Relaxed point defects in YCo2B2C (I4/mmm)

Each is one defect in a periodic cell, named by the atoms that it adds and removes. Nearby atoms may have rearranged, and its site needn't be the most stable one. Unless it was free, the lattice is the bulk crystal's, which may come from another functional.

One interstitial H atom (B8C4Co8HY4, net moment 0.5 μB), relaxed in r2SCAN with the lattice free:
25
Lattice="3.4883 3.4883 0 3.4883 6.9766 -10.6165 -13.9532 -13.9532 21.233" pbc="T T T"
B 5.229 8.692 -9.088
B 3.485 6.948 -6.837
Y 1.741 5.204 -5.322
C 3.485 6.948 -5.328
B -0.003 3.46 -3.827
Co 1.741 3.459 -2.678
Co 3.485 5.204 -2.678
B -1.748 1.716 -1.533
C -1.748 1.716 -0.024
Y -0.003 3.46 -0.023
B -1.748 1.716 1.483
Co -1.748 -0.024 2.637
Co -0.008 1.716 2.637
B -3.492 -0.029 3.779
Y -5.236 -1.773 5.207
C -3.492 -0.029 5.288
B -6.98 -3.517 6.79
H -5.236 -1.773 7.488
Co -5.236 -3.516 7.939
Co -3.492 -1.773 7.939
B -8.724 -5.261 9.163
C -8.724 -5.261 10.646
Y -6.98 -3.517 10.593
Co -8.724 -7.01 13.254
Co -6.976 -5.261 13.254
